Relaxed point defects in NaSbGe3Te5 (Cm)

Each is one defect in a periodic cell, named by the atoms that it adds and removes. Nearby atoms may have rearranged, and its site needn't be the most stable one. Unless it was free, the lattice is the bulk crystal's, which may come from another functional.

One interstitial Sb atom (Ge15Na5Sb6Te25, charge -1), loosely relaxed in r2SCAN+rVV10:
51
Lattice="-5.5968 0 9.2745 -7.2642 10.6 -0.0338 -7.2642 -10.6 -0.0338" pbc="T T T"
Te -9.336 -4.163 0.747
Te -9.389 0.04 0.67
Te -9.387 4.2 0.674
Te -2.067 -2.196 0.782
Te -2.102 2.125 0.841
Sb -4.053 0.06 1.719
Sb -4.055 4.18 1.722
Sb -11.282 -2.106 1.851
Sb -11.292 2.12 1.934
Sb -11.278 6.345 1.855
Te -6.114 2.126 2.485
Te -6.057 -2.118 2.691
Te -6.057 6.366 2.691
Te -13.263 -0.03 2.823
Te -13.259 4.279 2.827
Ge -8.117 -8.478 3.645
Ge -15.229 -2.199 3.737
Ge -7.965 -4.162 3.773
Ge -7.918 0.052 3.846
Ge -7.919 4.184 3.849
Te -9.878 -6.315 4.314
Te -9.873 10.573 4.309
Te -9.847 -2.08 4.421
Te -9.846 6.332 4.422
Te -9.774 2.13 4.652
Ge -4.691 2.115 5.29
Ge -12.053 -4.304 5.352
Ge -4.79 -2.064 5.388
Ge -12.108 -0.032 5.387
Ge -12.101 4.26 5.388
Te -13.817 2.128 6.132
Te -13.773 -6.414 6.217
Te -13.793 -2.228 6.187
Te -13.794 6.479 6.187
Te -6.515 0.066 6.251
Sb -17.214 2.127 7.108
Ge -15.886 -0.25 7.355
Ge -8.819 2.112 7.422
Ge -15.874 4.489 7.358
Ge -16.014 -4.271 7.462
Ge -8.748 -2.099 7.496
Te -17.835 -2.18 7.948
Te -10.567 -4.182 7.978
Te -10.579 -0.01 8.044
Te -10.574 4.25 8.05
Na -12.821 2.117 8.978
Na -12.785 -5.861 9.147
Na -12.752 -2.043 9.112
Na -12.754 6.276 9.111
Na -12.785 10.106 9.138
Te -11.634 -8.478 9.192

One interstitial Sb atom (Ge15Na5Sb6Te25, charge -3), loosely relaxed in r2SCAN+rVV10:
51
Lattice="-5.5968 0 9.2745 -7.2642 10.6 -0.0338 -7.2642 -10.6 -0.0338" pbc="T T T"
Te -9.461 -4.212 0.28
Te -9.374 -0.06 0.793
Te -2.032 2.239 0.793
Te -2.006 -2.098 0.917
Te -9.28 4.231 0.902
Sb -4.057 4.252 1.619
Sb -4.036 -4.216 1.706
Sb -11.308 -2.237 1.662
Sb -11.231 2.112 1.748
Sb -3.966 0.011 1.77
Te -6.123 -6.383 2.606
Te -6.02 -1.969 2.582
Te -6.334 6.374 2.709
Te -13.259 -0.091 2.797
Te -5.96 2.217 2.83
Sb -10.128 -4.408 3.436
Ge -8.088 8.48 3.641
Ge -7.395 -4.167 3.67
Ge -8.101 4.251 3.678
Ge -15.29 2.049 3.909
Ge -8.019 0.074 3.953
Te -10.123 6.366 4.399
Te -10 2.16 4.57
Te -10.039 10.558 4.578
Te -9.921 -1.708 4.854
Te -9.97 -6.875 4.982
Ge -12.086 4.212 5.43
Ge -12.251 -4.239 5.455
Ge -4.815 -2.094 5.489
Ge -12.158 0.019 5.462
Ge -4.88 2.028 5.511
Te -14.023 -2.09 6.251
Te -6.734 4.239 6.266
Te -13.978 6.322 6.316
Te -6.734 -0.057 6.422
Te -13.969 2.136 6.375
Ge -8.908 6.368 7.067
Ge -16.097 -0.052 7.339
Ge -8.83 -2.026 7.373
Ge -8.83 2.155 7.374
Ge -16.082 4.158 7.419
Te -10.706 4.261 7.84
Te -10.648 -4.236 7.936
Te -10.704 8.465 7.873
Te -10.639 0.072 8.164
Te -17.913 2.047 8.182
Na -12.756 -6.316 9.019
Na -12.756 -2.135 9.031
Na -12.709 6.36 9.091
Na -19.989 -0.025 9.198
Na -12.73 2.137 9.23

One interstitial Sb atom (Ge15Na5Sb6Te25, charge +2, atomic moments summing to 0.6 μB), loosely relaxed in r2SCAN+rVV10:
51
Lattice="-5.5968 0 9.2745 -7.2642 10.6 -0.0338 -7.2642 -10.6 -0.0338" pbc="T T T"
Te -2.16 -2.141 0.507
Te -2.161 2.135 0.521
Te -9.275 -4.352 0.672
Te -9.272 4.359 0.676
Te -9.191 0.003 0.901
Sb -4.49 0 1.588
Sb -11.191 -2.14 1.68
Sb -11.193 2.146 1.689
Sb -3.955 -4.166 1.764
Sb -3.953 4.166 1.772
Te -13.082 0.009 2.541
Te -6.082 -6.376 2.702
Sb -1.766 -0.022 2.722
Te -6.07 6.387 2.695
Te -6.126 -2.116 2.752
Te -6.12 2.132 2.755
Ge -8.129 -4.273 3.817
Ge -15.146 -2.449 3.802
Ge -8.224 0 3.767
Ge -15.142 2.431 3.806
Ge -8.139 4.261 3.827
Te -9.957 -6.398 4.437
Te -9.964 6.414 4.442
Te -9.968 -2.139 4.482
Te -9.969 2.161 4.49
Te -17.584 0.019 5.146
Ge -12.152 -0.016 5.299
Ge -12.223 -4.287 5.417
Ge -5.099 -2.065 5.415
Ge -5.112 2.062 5.424
Ge -12.211 4.277 5.425
Te -13.916 -2.123 6.196
Te -13.906 2.134 6.2
Te -6.816 -4.284 6.282
Te -6.845 0.003 6.336
Te -6.822 4.307 6.29
Ge -9.004 -2.166 7.234
Ge -9.006 2.142 7.245
Ge -16.094 -4.319 7.458
Ge -16.018 0.001 7.527
Ge -16.079 4.307 7.458
Te -10.799 -0.003 7.896
Te -10.706 -4.269 8.062
Te -17.788 -2.091 8.14
Te -10.713 4.262 8.064
Te -17.781 2.102 8.152
Na -19.975 0.007 8.985
Na -12.745 -6.464 9.076
Na -12.807 -2.178 9.118
Na -12.809 2.174 9.125
Na -12.74 6.466 9.07

One interstitial Sb atom (Ge15Na5Sb6Te25, charge -2, atomic moments summing to 0.6 μB), relaxed in r2SCAN+rVV10:
51
Lattice="-5.5968 0 9.2745 -7.2642 10.6 -0.0338 -7.2642 -10.6 -0.0338" pbc="T T T"
Te -9.469 -4.231 0.313
Te -9.374 -0.057 0.79
Te -2.084 2.201 0.822
Te -2.014 -2.114 0.928
Te -9.284 4.238 0.912
Sb -4.109 4.283 1.645
Sb -4.024 -4.227 1.721
Sb -11.35 -2.229 1.652
Sb -11.209 2.082 1.735
Sb -3.941 0.024 1.767
Te -6.142 -6.387 2.607
Te -6.092 -2.036 2.607
Te -6.31 6.365 2.626
Te -13.233 -0.088 2.792
Te -5.961 2.209 2.827
Sb -10.215 -4.341 3.485
Ge -7.422 -4.207 3.639
Ge -8.106 8.458 3.641
Ge -8.111 4.265 3.658
Ge -15.258 2.039 3.896
Ge -8.01 0.092 3.957
Te -10.067 6.37 4.394
Te -9.977 2.172 4.556
Te -10.004 10.546 4.551
Te -9.895 -1.68 4.877
Te -9.926 -6.866 4.953
Ge -12.087 4.19 5.418
Ge -4.799 -2.066 5.467
Ge -12.149 0.015 5.453
Ge -4.905 2.06 5.489
Ge -12.254 -4.244 5.587
Te -13.957 6.348 6.225
Te -13.985 -2.106 6.251
Te -6.716 4.236 6.28
Te -6.695 -0.062 6.42
Te -13.932 2.16 6.363
Ge -8.915 6.365 7.093
Ge -8.824 -2.01 7.388
Ge -16.123 -0.046 7.361
Ge -8.86 2.158 7.388
Ge -16.066 4.149 7.399
Te -10.714 4.265 7.838
Te -10.71 8.466 7.862
Te -10.636 -4.239 7.966
Te -10.634 0.068 8.172
Te -17.887 2.059 8.169
Na -12.765 -6.328 9.035
Na -12.767 -2.141 9.045
Na -12.75 6.359 9.035
Na -19.993 -0.012 9.205
Na -12.735 2.136 9.234

One interstitial Te atom (Ge15Na5Sb5Te26, charge +2), loosely relaxed in r2SCAN+rVV10:
51
Lattice="-5.5968 0 9.2745 -7.2642 10.6 -0.0338 -7.2642 -10.6 -0.0338" pbc="T T T"
Na -7.075 -6.382 0
Te -9.323 -4.314 0.67
Te -2.059 2.161 0.702
Te -9.273 4.241 0.729
Te -1.988 -2.043 0.776
Te -9.242 -0.098 0.76
Sb -3.956 -4.176 1.788
Sb -11.251 -2.154 1.825
Sb -11.22 2.035 1.751
Sb -11.223 -6.378 1.895
Sb -3.975 0.006 1.855
Te -5.966 -2.069 2.724
Te -13.225 -0.053 2.691
Te -13.179 4.235 2.707
Te -13.258 -4.283 2.777
Te -6.001 2.139 2.821
Ge -8.263 4.227 3.649
Ge -7.859 -4.245 3.811
Ge -15.205 -2.244 3.761
Ge -7.969 0.089 3.79
Ge -15.125 2.093 3.784
Te -9.645 -6.366 4.389
Te -9.759 -2.098 4.388
Te -17.013 -0.046 4.351
Te -9.974 2.062 4.405
Te -9.974 6.416 4.398
Ge -11.937 -3.828 5.296
Ge -4.697 1.648 5.297
Ge -4.921 -2.132 5.42
Ge -12.178 -0.036 5.416
Ge -12.135 4.219 5.433
Te -12.411 -6.398 6.263
Te -13.963 -2.164 6.255
Te -6.701 0.014 6.287
Te -13.866 2.078 6.262
Te -13.869 6.384 6.256
Te -7.853 4.246 6.373
Ge -16.039 -0.081 7.547
Ge -16.011 4.219 7.502
Ge -8.789 -2.061 7.57
Ge -9.073 1.991 7.656
Ge -9.102 6.46 7.678
Te -10.487 -4.179 8.022
Te -17.742 2.029 8.008
Te -18.054 -1.948 8.162
Te -10.799 -0.184 8.202
Te -10.817 4.222 8.196
Na -12.784 -10.443 9.169
Na -12.778 -2.305 9.155
Na -12.784 2.047 9.227
Na -12.775 6.419 9.213

One interstitial Te atom (Ge15Na5Sb5Te26, charge +4), relaxed in r2SCAN+rVV10:
51
Lattice="-5.5968 0 9.2745 -7.2642 10.6 -0.0338 -7.2642 -10.6 -0.0338" pbc="T T T"
Te -2.114 -2.031 0.715
Te -9.459 0.045 0.697
Te -2.201 2.223 0.725
Te -9.372 4.308 0.683
Te -9.519 -4.168 0.965
Sb -3.976 0.099 1.807
Sb -11.237 2.18 1.782
Sb -11.444 -2.049 1.934
Sb -11.152 6.441 1.882
Sb -4.17 4.333 1.964
Te -13.46 0.155 2.546
Te -6.16 -6.241 2.621
Te -6.159 -2.086 2.625
Te -6.197 2.122 2.589
Te -6.161 6.441 2.711
Ge -15.24 -1.887 3.649
Ge -7.739 -4.156 3.749
Ge -7.749 0.032 3.747
Ge -15 2.261 3.715
Ge -7.97 4.158 3.688
Te -9.983 2.231 4.342
Te -2.727 0.035 4.366
Te -9.884 6.442 4.401
Te -10.04 -6.359 4.46
Te -10.045 -1.982 4.464
Ge -12.016 4.386 5.336
Ge -11.859 -8.52 5.403
Ge -11.401 -4.167 5.425
Ge -4.762 -2.101 5.359
Ge -11.864 0.196 5.415
Te -14.203 -1.302 6.119
Te -6.592 -0.058 6.207
Te -13.842 2.35 6.175
Te -6.903 3.611 6.153
Te -13.881 6.441 6.226
Te -14 -4.144 6.519
Ge -8.707 -2.025 7.415
Ge -15.969 4.296 7.39
Ge -16.26 0.203 7.55
Ge -8.977 2.067 7.558
Te -10.787 -8.257 7.941
Ge -16.417 -4.158 7.88
Te -10.443 -4.166 7.91
Te -10.783 -0.071 7.941
Te -10.731 4.261 7.931
Te -10.742 8.618 7.938
Na -12.845 -6.122 9.003
Na -12.85 -2.195 9.003
Na -12.848 -10.391 9.064
Na -12.842 2.063 9.066
Na -12.778 6.435 9.145

One interstitial Te atom (Ge15Na5Sb5Te26, charge -2), relaxed in r2SCAN+rVV10:
51
Lattice="-5.5968 0 9.2745 -7.2642 10.6 -0.0338 -7.2642 -10.6 -0.0338" pbc="T T T"
Na -6.301 2.127 -0.023
Te -2.197 2.121 0.634
Te -9.278 -4.314 0.901
Te -2.017 -2.043 0.937
Te -9.186 -0.339 1.278
Te -9.183 4.58 1.278
Sb -10.901 2.121 1.619
Sb -4.05 -4.146 1.842
Sb -11.316 -2.217 1.811
Sb -4.141 0.032 1.755
Sb -4.14 4.213 1.753
Te -13.197 -0.026 2.62
Te -13.198 4.271 2.623
Te -6.154 -2.027 2.878
Te -6.203 2.13 2.868
Te -6.158 6.273 2.881
Ge -8.325 -8.489 3.304
Ge -8.15 -4.331 3.661
Ge -8.15 8.565 3.671
Ge -8.167 -0.112 3.873
Ge -8.165 4.353 3.871
Te -9.999 -6.424 4.378
Te -2.737 0.075 4.421
Te -9.948 2.124 4.546
Te -9.92 -2.258 4.68
Te -9.923 6.513 4.682
Ge -12.164 -0.032 5.246
Ge -12.16 4.263 5.247
Ge -12.331 -4.199 5.428
Ge -5.063 -2.17 5.461
Te -13.973 2.127 5.567
Ge -5.075 2.115 5.57
Te -13.946 -2.053 6.285
Te -13.94 6.304 6.281
Te -13.94 -6.341 6.453
Te -6.68 -0.01 6.486
Ge -8.965 -6.564 7.14
Ge -16.237 0.188 7.113
Ge -8.884 2.113 7.248
Ge -16.032 -4.148 7.346
Ge -8.767 -2.217 7.388
Te -10.846 -8.48 7.985
Te -10.588 -0.158 7.972
Te -10.588 4.404 7.966
Te -17.759 -2.038 8.218
Te -10.487 -4.324 8.251
Te -14.647 2.119 8.509
Na -12.733 -2.218 9.097
Na -12.737 6.455 9.098
Na -12.788 -6.353 9.213
Na -20.057 -0.01 9.179

One interstitial Te atom (Ge15Na5Sb5Te26, charge +3, atomic moments summing to 0.7 μB), loosely relaxed in r2SCAN+rVV10:
51
Lattice="-5.5968 0 9.2745 -7.2642 10.6 -0.0338 -7.2642 -10.6 -0.0338" pbc="T T T"
Te -2.099 -2.038 0.714
Te -9.445 0.049 0.697
Te -2.184 2.22 0.727
Te -9.361 4.304 0.681
Te -9.498 -4.167 1.011
Sb -3.966 0.104 1.804
Sb -11.23 2.179 1.776
Sb -11.422 -6.256 1.942
Sb -11.429 -2.055 1.942
Sb -11.167 6.441 1.854
Te -6.156 -6.244 2.622
Te -6.152 -2.083 2.619
Te -13.439 0.153 2.552
Te -6.171 2.126 2.592
Te -6.15 6.445 2.708
Ge -15.248 -1.885 3.649
Ge -15.014 2.234 3.719
Ge -7.983 4.165 3.691
Ge -7.756 -4.158 3.762
Ge -7.756 0.058 3.751
Te -9.977 2.219 4.331
Te -2.721 0.055 4.36
Te -9.89 6.443 4.374
Te -10.027 -6.343 4.466
Te -10.025 -1.987 4.467
Ge -4.796 -2.11 5.325
Ge -12.054 4.393 5.302
Ge -11.908 -8.528 5.412
Ge -11.434 -4.158 5.388
Ge -11.9 0.211 5.418
Te -14.194 -1.317 6.128
Te -6.591 -0.065 6.222
Te -13.841 2.353 6.19
Te -6.926 3.616 6.169
Te -13.884 6.441 6.234
Te -14.087 -4.148 6.476
Ge -8.725 -2.027 7.433
Ge -15.987 4.295 7.402
Ge -16.22 0.225 7.529
Ge -8.947 2.045 7.549
Ge -16.4 -4.163 7.938
Te -10.461 -4.165 7.923
Te -10.69 4.261 7.912
Te -10.694 8.61 7.917
Te -10.798 -8.237 7.964
Te -10.798 -0.088 7.961
Na -12.865 -6.111 8.992
Na -12.866 -2.213 8.986
Na -12.817 -10.41 9.071
Na -12.822 2.081 9.075
Na -12.75 6.424 9.137

One interstitial Te atom (Ge15Na5Sb5Te26, charge +1, atomic moments summing to 0.7 μB), loosely relaxed in r2SCAN+rVV10:
51
Lattice="-5.5968 0 9.2745 -7.2642 10.6 -0.0338 -7.2642 -10.6 -0.0338" pbc="T T T"
Na -7.089 -6.371 0.058
Te -9.298 -4.3 0.704
Te -2.032 2.156 0.734
Te -9.266 4.236 0.688
Te -1.969 -2.07 0.797
Te -9.226 -0.076 0.773
Sb -11.226 2.036 1.73
Sb -3.962 -4.179 1.768
Sb -11.232 -2.145 1.827
Sb -11.229 -6.376 1.894
Sb -3.956 -0.001 1.863
Te -5.961 -2.082 2.729
Te -13.221 -0.047 2.694
Te -13.176 4.236 2.737
Te -13.239 -4.278 2.773
Te -5.982 2.138 2.811
Ge -8.262 4.224 3.576
Ge -15.254 -2.219 3.738
Ge -7.893 -4.246 3.786
Ge -8.009 0.067 3.771
Ge -15.152 2.096 3.76
Te -9.655 -6.365 4.402
Te -9.751 -2.079 4.425
Te -16.999 -0.055 4.389
Te -9.977 2.065 4.36
Te -9.975 6.406 4.361
Ge -11.915 -3.879 5.305
Ge -4.673 1.701 5.321
Ge -4.943 -2.115 5.433
Ge -12.192 -0.048 5.411
Ge -12.144 4.223 5.441
Te -13.95 -2.183 6.232
Te -13.887 6.379 6.246
Te -12.469 -6.391 6.345
Te -6.7 0.035 6.269
Te -13.88 2.083 6.251
Te -7.906 4.233 6.287
Ge -16.02 -0.073 7.539
Ge -16.017 4.22 7.475
Ge -8.768 -2.069 7.564
Ge -9.063 2.013 7.674
Ge -9.075 6.43 7.688
Te -10.487 -4.183 8.033
Te -17.747 2.036 8.008
Te -18.032 -1.944 8.19
Te -10.777 -0.196 8.228
Te -10.813 4.222 8.268
Na -12.79 -10.456 9.149
Na -12.779 -2.299 9.145
Na -12.78 2.043 9.215
Na -12.77 6.419 9.201

One interstitial Te atom (Ge15Na5Sb5Te26, charge -1, atomic moments summing to 0.5 μB), loosely relaxed in r2SCAN+rVV10:
51
Lattice="-5.5968 0 9.2745 -7.2642 10.6 -0.0338 -7.2642 -10.6 -0.0338" pbc="T T T"
Na -6.133 2.114 0.121
Te -2.194 2.119 0.746
Te -9.291 -4.299 0.888
Te -2.034 -2.056 0.942
Te -9.219 -0.153 1.161
Te -9.204 4.401 1.217
Sb -11.28 -2.141 1.717
Sb -4.024 -4.22 1.771
Sb -4.13 -0.02 1.799
Sb -11.216 2.116 1.777
Sb -4.15 4.274 1.791
Te -13.212 -0.013 2.637
Te -13.228 4.257 2.641
Te -6.136 -2.087 2.823
Te -6.147 6.33 2.836
Te -6.16 2.125 3
Ge -8.469 -8.496 3.338
Ge -8.19 -4.325 3.672
Ge -8.204 8.57 3.706
Ge -8.181 -0.086 3.795
Ge -8.164 4.314 3.819
Te -10.043 -10.544 4.522
Te -10.044 -6.397 4.453
Te -9.894 -2.258 4.628
Te -9.927 2.116 4.582
Te -9.9 6.51 4.635
Ge -12.076 -0.121 5.295
Ge -12.083 4.338 5.282
Ge -12.362 -4.203 5.397
Ge -5.093 -2.171 5.422
Te -13.798 2.117 5.464
Ge -5.059 2.105 5.602
Te -13.952 -2.043 6.28
Te -13.954 6.279 6.265
Te -13.947 -6.328 6.447
Te -6.688 -0.035 6.466
Ge -8.999 -6.49 7.188
Ge -16.237 0.13 7.229
Ge -8.87 2.119 7.223
Ge -16.034 -4.169 7.31
Ge -8.771 -2.198 7.339
Te -10.572 -0.153 7.947
Te -10.568 4.392 7.942
Te -18.008 2.119 8.119
Te -10.541 -4.286 8.23
Te -17.83 -2.085 8.191
Te -14.332 2.215 8.189
Na -12.779 -2.149 9.101
Na -12.796 6.377 9.102
Na -12.81 -6.356 9.204
Na -20.084 -0.011 9.167

Na in place of one Ge atom (Ge14Na6Sb5Te25, charge -1), relaxed in r2SCAN+rVV10:
50
Lattice="-5.5968 0 9.2745 -7.2642 10.6 -0.0338 -7.2642 -10.6 -0.0338" pbc="T T T"
Te -9.269 -4.242 0.722
Te -9.268 4.244 0.722
Te -1.997 -2.127 0.765
Te -9.263 0.002 0.758
Te -1.999 2.13 0.762
Sb -11.257 -6.333 1.772
Sb -11.284 -2.084 1.784
Sb -3.948 0 1.832
Sb -11.289 2.084 1.784
Sb -11.256 6.333 1.771
Te -13.273 0.006 2.612
Te -13.269 -4.215 2.69
Te -5.997 -2.112 2.706
Te -5.997 2.122 2.704
Te -13.266 4.228 2.685
Ge -8.038 -0.004 3.734
Ge -8.064 -4.248 3.757
Ge -15.306 -2.123 3.818
Ge -15.306 2.114 3.813
Ge -8.068 4.241 3.765
Te -9.909 -6.355 4.444
Te -9.86 -2.116 4.423
Te -9.869 2.125 4.427
Te -9.91 6.364 4.45
Te -17.133 0.007 4.467
Ge -12.252 -4.23 5.428
Ge -4.937 -2.109 5.395
Na -12.053 0 5.421
Ge -4.935 2.095 5.394
Ge -12.245 4.221 5.427
Te -13.932 -6.377 6.216
Te -6.681 0.001 6.247
Te -13.928 6.385 6.214
Te -14.032 -2.213 6.281
Te -14.03 2.22 6.279
Ge -16.044 -4.217 7.448
Ge -16.088 -0.008 7.501
Ge -16.046 4.208 7.452
Ge -8.812 -2.136 7.563
Ge -8.817 2.126 7.558
Te -10.646 -4.205 8.114
Te -17.879 -2.132 8.062
Te -17.881 2.129 8.061
Te -10.648 4.205 8.107
Te -10.59 -0.003 8.165
Na -12.744 -6.347 9.108
Na -12.758 -2.107 9.097
Na -20.01 -0.002 9.054
Na -12.758 2.107 9.096
Na -12.743 6.345 9.108

Na in place of one Sb atom (Ge15Na6Sb4Te25, charge -2), relaxed in r2SCAN+rVV10:
50
Lattice="-5.5968 0 9.2745 -7.2642 10.6 -0.0338 -7.2642 -10.6 -0.0338" pbc="T T T"
Te -9.294 -4.223 0.728
Te -2.001 -2.191 0.747
Te -9.296 4.207 0.728
Te -9.259 -0.001 0.818
Te -2.004 2.176 0.751
Na -3.963 -0.008 1.745
Sb -4.011 -4.197 1.827
Sb -11.263 -2.08 1.769
Sb -11.267 2.068 1.774
Sb -4.009 4.18 1.829
Te -13.325 -0.004 2.643
Te -6.052 -6.363 2.705
Te -6.072 -2.129 2.723
Te -6.065 2.124 2.728
Te -6.051 6.36 2.709
Ge -8 -4.196 3.717
Ge -8.13 -0.008 3.717
Ge -8.003 4.179 3.725
Ge -15.353 -2.087 3.796
Ge -15.357 2.068 3.796
Te -9.932 -6.392 4.447
Te -9.934 -2.112 4.447
Te -9.94 2.114 4.449
Te -17.168 -0.001 4.539
Te -9.931 6.389 4.453
Ge -12.228 -4.284 5.33
Ge -4.952 -2.125 5.337
Ge -4.949 2.096 5.345
Ge -12.222 4.258 5.331
Ge -12.102 -0.012 5.43
Te -6.689 -4.231 6.232
Te -13.908 -2.125 6.238
Te -13.905 2.119 6.239
Te -6.688 4.228 6.235
Te -6.688 -0.003 6.253
Ge -16.125 -0.012 7.328
Ge -16.106 -4.231 7.48
Ge -8.791 -2.127 7.537
Ge -8.797 2.092 7.538
Ge -16.106 4.205 7.483
Te -10.629 -0.011 8.038
Te -10.623 -4.253 8.101
Te -17.89 -2.101 8.06
Te -17.894 2.086 8.062
Te -10.621 4.239 8.095
Na -12.771 -6.372 9.082
Na -12.735 -2.103 9.116
Na -5.561 -0.01 9.127
Na -12.721 2.092 9.117
Na -12.772 6.349 9.083

Na in place of one Te atom (Ge15Na6Sb5Te24, charge +1), relaxed in r2SCAN+rVV10:
50
Lattice="-5.5968 0 9.2745 -7.2642 10.6 -0.0338 -7.2642 -10.6 -0.0338" pbc="T T T"
Te -2.167 2.046 0.743
Te -9.314 -4.271 0.756
Te -2.17 -2.041 0.751
Te -9.244 -0.001 0.765
Te -9.309 4.278 0.755
Sb -11.174 -6.466 1.829
Sb -11.306 -2.085 1.76
Sb -11.302 2.084 1.756
Sb -11.172 6.47 1.828
Sb -3.969 0.003 2.035
Te -13.313 0.005 2.554
Te -6.097 -6.379 2.7
Te -6.069 -2.105 2.708
Te -6.072 2.115 2.707
Te -6.096 6.39 2.695
Ge -14.992 -2.281 3.683
Ge -14.995 2.296 3.689
Ge -8.077 -4.219 3.758
Ge -8.166 -0.003 3.786
Ge -8.083 4.214 3.757
Te -9.866 -6.381 4.424
Te -9.877 6.396 4.423
Te -9.949 -2.105 4.463
Te -9.948 2.118 4.461
Na -17.078 0.009 4.81
Ge -5.082 -2.09 5.289
Ge -5.099 2.088 5.299
Ge -12.103 -4.305 5.464
Ge -12.044 -0.006 5.473
Ge -12.097 4.3 5.459
Te -6.652 -4.182 6.229
Te -13.842 -2.161 6.224
Te -13.845 2.17 6.223
Te -6.66 4.194 6.236
Te -6.809 0.006 6.253
Ge -8.952 -2.07 7.436
Ge -8.949 2.061 7.432
Ge -16.092 -4.224 7.502
Ge -16.084 4.215 7.497
Ge -16.04 -0.006 7.604
Te -10.648 -4.27 8.017
Te -10.775 0 7.98
Te -10.65 4.267 8.021
Te -17.846 -2.104 8.076
Te -17.843 2.108 8.072
Na -12.788 -6.417 9.096
Na -12.748 -2.193 9.12
Na -5.509 0.002 9.068
Na -12.751 2.19 9.121
Na -12.792 6.421 9.092

Na in place of one Te atom (Ge15Na6Sb5Te24, charge +3), loosely relaxed in r2SCAN+rVV10:
50
Lattice="-5.5968 0 9.2745 -7.2642 10.6 -0.0338 -7.2642 -10.6 -0.0338" pbc="T T T"
Te -9.352 -4.247 0.787
Te -2.078 -2.133 0.78
Te -9.257 -0.001 0.759
Te -2.078 2.129 0.772
Te -9.351 4.246 0.782
Sb -11.177 -6.449 1.827
Sb -11.294 -2.115 1.796
Sb -4.102 0 1.762
Sb -11.292 2.11 1.789
Sb -11.176 6.45 1.827
Te -6.117 -6.38 2.709
Te -6.105 -2.108 2.681
Te -13.326 0.002 2.724
Te -6.106 2.114 2.68
Te -6.112 6.387 2.707
Ge -15.077 -2.358 3.689
Ge -15.072 2.359 3.694
Ge -8.123 -4.18 3.769
Ge -8.128 4.171 3.766
Ge -8.148 -0.002 3.864
Te -9.898 -6.341 4.435
Te -9.904 6.347 4.432
Te -9.962 -2.112 4.53
Te -9.961 2.12 4.527
Na -17.144 0.023 4.873
Ge -5.07 -2.048 5.291
Ge -12.287 -0.01 5.336
Ge -5.087 2.048 5.3
Ge -12.075 -4.244 5.46
Ge -12.075 4.239 5.453
Te -6.604 -4.122 6.208
Te -13.908 -2.18 6.22
Te -13.907 2.184 6.218
Te -6.617 4.133 6.213
Te -6.793 0.004 6.294
Ge -16.156 -4.198 7.532
Ge -8.817 -2.186 7.459
Ge -8.815 2.179 7.455
Ge -16.153 4.186 7.525
Ge -16.037 -0.007 7.632
Te -10.633 -4.259 8.028
Te -10.634 4.254 8.031
Te -17.88 2.091 8.147
Te -17.88 -2.092 8.15
Te -10.587 0 8.348
Na -12.769 -6.345 9.084
Na -12.779 -2.193 9.08
Na -12.783 2.185 9.08
Na -12.769 6.342 9.083
Na -12.782 10.597 9.115

Na in place of one Te atom (Ge15Na6Sb5Te24, charge -1), relaxed in r2SCAN+rVV10:
50
Lattice="-5.5968 0 9.2745 -7.2642 10.6 -0.0338 -7.2642 -10.6 -0.0338" pbc="T T T"
Te -9.238 -4.33 0.719
Te -9.279 4.271 0.741
Te -2.216 -2.009 0.779
Te -9.186 -0.012 0.783
Te -2.191 2 0.771
Sb -11.271 -2.131 1.756
Sb -11.26 2.092 1.756
Sb -11.251 6.382 1.84
Sb -11.332 -6.309 1.854
Sb -4.052 0.043 2.104
Te -13.286 -0.03 2.53
Te -13.402 -4.084 2.745
Te -6.121 -2.145 2.723
Te -6.149 2.168 2.698
Te -13.352 4.135 2.726
Ge -8.12 -4.329 3.793
Ge -8.179 -0.007 3.757
Ge -15.047 1.996 3.766
Ge -8.135 4.338 3.79
Ge -15.116 -1.857 3.865
Te -9.946 2.153 4.449
Te -9.887 -6.466 4.461
Te -9.944 -2.148 4.456
Te -9.904 6.496 4.474
Na -17.333 0.053 4.938
Ge -5.151 2.067 5.249
Ge -5.129 -2.106 5.282
Ge -12.123 -4.347 5.379
Ge -12.107 4.324 5.407
Ge -11.967 -0.012 5.489
Te -13.792 -2.142 6.243
Te -6.843 -0.006 6.246
Te -13.808 2.134 6.223
Te -6.682 -4.225 6.26
Te -6.677 4.208 6.255
Ge -16.03 -4.273 7.476
Ge -8.935 -2.086 7.516
Ge -8.914 2.072 7.53
Ge -16.071 4.234 7.456
Ge -15.884 -0.047 7.561
Te -10.762 0 8.002
Te -17.778 2.062 8.025
Te -10.655 -4.301 8.091
Te -17.78 -2.101 8.051
Te -10.653 4.3 8.108
Na -12.767 -6.528 9.121
Na -12.734 -2.19 9.132
Na -5.53 -0.005 9.057
Na -12.737 2.178 9.099
Na -12.799 6.51 9.14

Na in place of one Te atom (Ge15Na6Sb5Te24, charge -3), relaxed in r2SCAN+rVV10:
50
Lattice="-5.5968 0 9.2745 -7.2642 10.6 -0.0338 -7.2642 -10.6 -0.0338" pbc="T T T"
Te -1.968 2.214 0.648
Te -9.209 -4.247 0.749
Te -1.966 -2.211 0.651
Te -9.268 -0.001 0.828
Te -9.213 4.242 0.752
Sb -4.243 0.001 1.689
Sb -11.121 -6.295 1.777
Sb -11.124 6.29 1.779
Sb -11.512 -1.843 2.023
Sb -11.53 1.828 2.022
Na -15.732 0.004 2.272
Te -5.991 -2.121 2.747
Te -5.991 2.13 2.744
Te -13.293 -4.196 2.784
Te -13.296 4.196 2.782
Ge -13.077 -0.007 3.103
Ge -7.999 0.001 3.832
Ge -8.037 -4.171 3.872
Ge -8.045 4.165 3.881
Ge -15.106 -2.227 3.986
Ge -15.112 2.224 3.992
Te -9.853 -6.34 4.481
Te -9.857 6.347 4.484
Te -9.829 -2.117 4.562
Te -9.836 2.128 4.573
Te -17.284 0.003 4.681
Ge -12.005 -8.562 5.508
Ge -12.15 -4.219 5.51
Ge -12.135 4.209 5.508
Ge -12.006 8.555 5.505
Te -13.906 -6.383 6.286
Te -13.902 6.392 6.282
Te -13.912 -2.192 6.38
Te -6.603 0.004 6.39
Te -13.908 2.2 6.384
Ge -8.786 -2.16 7.434
Ge -8.795 2.15 7.429
Ge -15.855 -4.219 7.488
Ge -16.067 -0.006 7.537
Ge -15.855 4.22 7.493
Te -17.839 -2.177 8.025
Te -17.837 2.182 8.018
Te -10.603 -4.208 8.116
Te -10.606 -0.001 8.119
Te -10.604 4.21 8.114
Na -19.663 0.011 9.118
Na -12.67 -6.304 9.169
Na -12.73 -2.103 9.202
Na -12.732 2.098 9.205
Na -12.677 6.298 9.172
